Relaxed structures: P42/nmc ZrO2(001) on Pnnm FeAs2(010)

6 cells of ZrO2(001) on 5 of FeAs2(010), with [1-20] along [10-2]; the film is strained by +0.8% and −4.0% in the plane and +1.0% along its normal. The learned potential PET-MAD placed the film on the substrate, for up to three pairs of terminations. DFT then relaxed up to 6 Å on each side of the interface, with the rest of the substrate held and the rest of the film rigid, and the same atoms of each slab alone.

The interface (80 As, 40 Fe, 84 O and 42 Zr atoms), relaxed in r2SCAN+rVV10:
246
Lattice="-5.7271 5.2411 0 -8.5907 -5.2411 0 0 0 56" pbc="T T F"
As -11.451 -0.95 7.255
As -8.588 -0.95 7.255
As -5.724 -0.95 7.255
As -2.861 -0.95 7.255
As -5.724 4.291 7.255
Fe -10.023 -2.553 8.213
Fe -7.16 -2.553 8.213
Fe -4.296 -2.553 8.213
Fe -7.16 2.688 8.213
Fe -4.296 2.688 8.213
As -8.586 -4.279 8.898
As -11.449 0.962 8.898
As -8.586 0.962 8.898
As -5.722 0.962 8.898
As -2.859 0.962 8.898
As -10.021 -1.678 10.285
As -7.157 -1.678 10.285
As -4.294 -1.678 10.285
As -7.157 3.563 10.285
As -4.294 3.563 10.285
Fe -8.588 -5.236 11.074
Fe -11.451 0.005 11.074
Fe -8.588 0.005 11.074
Fe -5.724 0.005 11.074
Fe -2.861 0.005 11.074
As -10.02 -3.574 11.89
As -7.157 -3.574 11.89
As -10.02 1.667 11.89
As -7.157 1.667 11.89
As -4.293 1.667 11.89
As -11.454 -0.935 13.211
As -8.591 -0.935 13.211
As -5.727 -0.935 13.211
As -2.864 -0.935 13.211
As -5.727 4.306 13.211
Fe -10.023 -2.621 14.029
Fe -7.159 -2.621 14.029
Fe -4.295 -2.621 14.029
Fe -7.159 2.621 14.029
Fe -4.295 2.621 14.029
As -8.591 -4.306 14.846
As -11.454 0.935 14.846
As -8.591 0.935 14.846
As -5.727 0.935 14.846
As -2.864 0.936 14.846
As -10.023 -1.685 16.187
As -7.159 -1.685 16.187
As -4.295 -1.685 16.187
As -7.159 3.556 16.187
As -4.295 3.556 16.187
Fe -11.454 0 17.005
Fe -8.591 0 17.005
Fe -5.727 0 17.005
Fe -2.864 0 17.005
Fe 0 0 17.005
As -10.022 -3.556 17.823
As -7.159 -3.556 17.823
As -10.022 1.685 17.823
As -7.159 1.685 17.823
As -4.295 1.685 17.823
As -11.454 -0.935 19.163
As -8.591 -0.935 19.163
As -5.727 -0.935 19.163
As -2.864 -0.935 19.163
As -5.727 4.306 19.163
Fe -10.023 -2.621 19.981
Fe -7.159 -2.621 19.981
Fe -4.295 -2.621 19.981
Fe -7.159 2.621 19.981
Fe -4.295 2.621 19.981
As -8.591 -4.306 20.799
As -11.454 0.935 20.799
As -8.591 0.935 20.799
As -5.727 0.935 20.799
As -2.864 0.936 20.799
As -10.023 -1.685 22.139
As -7.159 -1.685 22.139
As -4.295 -1.685 22.139
As -7.159 3.556 22.139
As -4.295 3.556 22.139
Fe -11.454 0 22.957
Fe -8.591 0 22.957
Fe -5.727 0 22.957
Fe -2.864 0 22.957
Fe 0 0 22.957
As -10.022 -3.556 23.775
As -7.159 -3.556 23.775
As -10.022 1.685 23.775
As -7.159 1.685 23.775
As -4.295 1.685 23.775
As -8.6 -0.952 25.106
As -5.724 -0.971 25.094
As -2.854 -0.964 25.076
As -11.45 -0.934 25.114
As -5.722 4.29 25.097
Fe -10.026 -2.607 25.949
Fe -7.162 -2.609 25.931
Fe -10.012 2.618 25.926
Fe -7.148 2.594 25.941
Fe -4.287 2.62 25.943
As -8.587 -4.299 26.717
As -8.61 0.912 26.742
As -5.711 0.901 26.719
As -2.829 0.916 26.698
As -11.461 0.954 26.752
As -4.228 -1.626 28.027
As -7.124 3.634 28.006
As -4.267 3.682 28.037
As -10.067 -1.648 28.137
As -7.197 -1.637 28.061
Fe -2.761 0.008 28.808
Fe -8.583 -5.214 28.856
Fe -11.479 0.154 28.949
Fe -5.674 -0.116 29.048
Fe -8.65 0.02 28.983
As -4.218 1.601 29.325
As -7.081 1.627 29.362
As -7.334 -3.442 29.61
As -9.961 1.793 29.586
As -10.052 -3.61 29.756
O -5.594 4.654 30.788
O -5.672 -1.224 30.854
O -8.746 -0.872 30.853
O -11.426 0.113 31.059
O -4.247 2.106 31.102
O -7.262 2.359 31.09
Zr -5.77 -3.033 31.841
Zr -12.564 -1.229 31.896
Zr -8.438 0.794 31.925
Zr -4.947 0.293 31.973
Zr -7.172 4.243 31.97
Zr -9.188 -2.422 32.084
O -3.167 -0.232 32.67
O -7.454 -2.784 32.993
O -10.972 -2.109 33.018
O -6.736 0.512 32.995
O -9.947 1.521 33.033
O -5.565 3.945 33.238
O -9.615 -4.25 33.379
O -5.324 -1.488 33.494
O -8.837 -0.757 33.516
O -12.129 0.18 33.557
O -7.786 2.847 33.564
O -4.546 1.611 33.663
Zr -2.761 1.41 34.504
Zr -3.753 -2.129 34.62
Zr -7.067 -1.189 34.574
Zr -10.504 -0.349 34.627
Zr -8.071 -4.747 34.653
Zr -6.14 2.297 34.653
O -3.256 -0.336 35.539
O -7.577 -2.952 35.603
O -10.944 -2.1 35.61
O -6.647 0.53 35.643
O -9.982 1.396 35.638
O -5.688 4.034 35.72
O -1.143 0.978 36.133
O -5.434 -1.653 36.151
O -8.792 -0.783 36.164
O -12.117 0.093 36.177
O -4.484 1.844 36.207
O -7.842 2.713 36.189
Zr -5.92 -3.399 37.194
Zr -9.261 -2.526 37.194
Zr -1.625 -0.779 37.194
Zr -4.966 0.095 37.194
Zr -8.307 0.969 37.194
Zr -4.011 3.589 37.194
O -7.591 -2.962 38.279
O -10.932 -2.088 38.279
O -3.295 -0.341 38.279
O -6.636 0.532 38.279
O -9.977 1.406 38.279
O -5.682 4.027 38.279
O -5.443 -1.651 38.77
O -8.784 -0.777 38.77
O -12.124 0.097 38.77
O -1.147 0.97 38.77
O -4.488 1.843 38.77
O -7.829 2.717 38.77
Zr -8.069 -4.711 39.855
Zr -3.774 -2.09 39.855
Zr -7.115 -1.216 39.855
Zr -10.455 -0.343 39.855
Zr -2.819 1.404 39.855
Zr -6.16 2.277 39.855
O -7.592 -2.963 40.882
O -10.933 -2.089 40.882
O -3.297 -0.342 40.882
O -6.638 0.531 40.882
O -9.978 1.405 40.882
O -5.683 4.025 40.882
O -5.445 -1.652 41.421
O -8.786 -0.778 41.421
O -12.127 0.095 41.421
O -1.15 0.969 41.421
O -4.491 1.842 41.421
O -7.832 2.716 41.421
Zr -5.92 -3.399 42.447
Zr -9.261 -2.526 42.447
Zr -1.625 -0.779 42.447
Zr -4.966 0.095 42.447
Zr -8.307 0.969 42.447
Zr -4.011 3.589 42.447
O -7.589 -2.955 43.507
O -10.93 -2.081 43.507
O -3.294 -0.334 43.507
O -6.635 0.539 43.507
O -9.976 1.413 43.507
O -5.68 4.033 43.507
O -5.441 -1.647 44.072
O -8.782 -0.773 44.072
O -12.123 0.1 44.072
O -1.146 0.974 44.072
O -4.487 1.847 44.072
O -7.828 2.721 44.072
Zr -8.072 -4.72 45.13
Zr -3.777 -2.1 45.13
Zr -7.118 -1.226 45.13
Zr -10.459 -0.353 45.13
Zr -2.822 1.394 45.13
Zr -6.163 2.268 45.13
O -7.585 -2.973 46.09
O -10.926 -2.1 46.09
O -3.29 -0.353 46.09
O -6.631 0.521 46.09
O -9.972 1.394 46.09
O -5.676 4.015 46.09
O -5.436 -1.663 46.813
O -8.777 -0.79 46.813
O -12.118 0.084 46.813
O -1.141 0.957 46.813
O -4.482 1.831 46.813
O -7.823 2.704 46.813
Zr -5.914 -3.411 47.741
Zr -9.254 -2.537 47.741
Zr -1.618 -0.79 47.741
Zr -4.959 0.084 47.741
Zr -8.3 0.957 47.741
Zr -4.005 3.578 47.741
O -7.585 -2.975 48.753
O -10.925 -2.101 48.753
O -3.289 -0.354 48.753
O -6.63 0.52 48.753
O -9.971 1.393 48.753
O -5.676 4.013 48.753

The strained slab of P42/nmc ZrO2(001) alone (84 O and 42 Zr atoms), relaxed in r2SCAN+rVV10:
126
Lattice="-5.7271 5.2411 0 -8.5907 -5.2411 0 0 0 32" pbc="T T F"
O -8.708 -0.768 7.102
O -5.168 -0.735 7.074
O -11.853 1.012 7.074
O -1.075 0.98 7.102
O -7.757 2.726 7.101
O -4.217 2.759 7.073
Zr -9.209 -2.551 8.019
Zr -5.631 -2.462 7.972
Zr -1.574 -0.804 8.019
Zr -12.313 -0.714 7.972
Zr -8.255 0.943 8.02
Zr -4.676 1.032 7.972
O -10.745 -1.585 8.924
O -3.109 0.161 8.926
O -9.792 1.907 8.926
O -7.411 -2.468 8.96
O -6.456 1.027 8.959
O -5.503 4.521 8.96
O -9.555 -3.747 9.838
O -5.318 -1.337 9.808
O -8.6 -0.254 9.838
O -12.001 0.409 9.808
O -4.364 2.158 9.808
O -7.647 3.239 9.837
Zr -8.041 -4.73 10.798
Zr -3.728 -2.113 10.789
Zr -7.086 -1.236 10.798
Zr -10.409 -0.365 10.789
Zr -2.773 1.381 10.789
Zr -6.131 2.258 10.798
O -7.545 -2.963 11.785
O -10.899 -2.086 11.774
O -3.263 -0.34 11.774
O -6.59 0.531 11.785
O -9.945 1.407 11.774
O -5.637 4.025 11.785
O -5.408 -1.671 12.373
O -8.754 -0.805 12.369
O -12.09 0.076 12.373
O -1.119 0.942 12.369
O -4.453 1.823 12.373
O -7.8 2.689 12.368
Zr -5.886 -3.423 13.376
Zr -9.227 -2.55 13.376
Zr -1.591 -0.803 13.376
Zr -4.932 0.071 13.376
Zr -8.273 0.944 13.376
Zr -3.977 3.565 13.376
O -7.557 -2.986 14.461
O -10.898 -2.112 14.461
O -3.261 -0.365 14.461
O -6.602 0.508 14.461
O -9.943 1.382 14.461
O -5.648 4.002 14.461
O -5.409 -1.675 14.951
O -8.749 -0.801 14.951
O -12.09 0.072 14.951
O -1.113 0.946 14.951
O -4.454 1.819 14.951
O -7.795 2.693 14.951
Zr -8.035 -4.735 16.037
Zr -3.74 -2.114 16.037
Zr -7.08 -1.241 16.037
Zr -10.421 -0.367 16.037
Zr -2.785 1.38 16.037
Zr -6.126 2.253 16.037
O -7.558 -2.987 17.064
O -10.899 -2.114 17.064
O -3.263 -0.366 17.064
O -6.603 0.507 17.064
O -9.944 1.38 17.064
O -5.649 4.001 17.064
O -5.411 -1.676 17.603
O -8.752 -0.803 17.603
O -12.093 0.071 17.603
O -1.116 0.945 17.603
O -4.457 1.818 17.603
O -7.798 2.691 17.603
Zr -5.886 -3.423 18.628
Zr -9.227 -2.55 18.628
Zr -1.591 -0.803 18.628
Zr -4.932 0.071 18.628
Zr -8.273 0.944 18.628
Zr -3.977 3.565 18.628
O -7.555 -2.979 19.689
O -10.896 -2.106 19.689
O -3.26 -0.359 19.689
O -6.601 0.515 19.689
O -9.941 1.388 19.689
O -5.646 4.009 19.689
O -5.407 -1.671 20.253
O -8.748 -0.797 20.253
O -12.089 0.076 20.253
O -1.112 0.95 20.253
O -4.453 1.823 20.253
O -7.793 2.697 20.253
Zr -8.038 -4.745 21.312
Zr -3.743 -2.124 21.312
Zr -7.084 -1.25 21.312
Zr -10.424 -0.377 21.312
Zr -2.788 1.37 21.312
Zr -6.129 2.244 21.312
O -7.551 -2.998 22.272
O -10.892 -2.124 22.272
O -3.256 -0.377 22.272
O -6.597 0.496 22.272
O -9.938 1.37 22.272
O -5.642 3.991 22.272
O -5.402 -1.688 22.995
O -8.743 -0.814 22.995
O -12.084 0.059 22.995
O -1.107 0.933 22.995
O -4.448 1.806 22.995
O -7.789 2.68 22.995
Zr -5.88 -3.435 23.923
Zr -9.22 -2.561 23.923
Zr -1.584 -0.814 23.923
Zr -4.925 0.059 23.923
Zr -8.266 0.933 23.923
Zr -3.971 3.553 23.923
O -7.551 -2.999 24.935
O -10.891 -2.125 24.935
O -3.255 -0.378 24.935
O -6.596 0.495 24.935
O -9.937 1.369 24.935
O -5.641 3.989 24.935
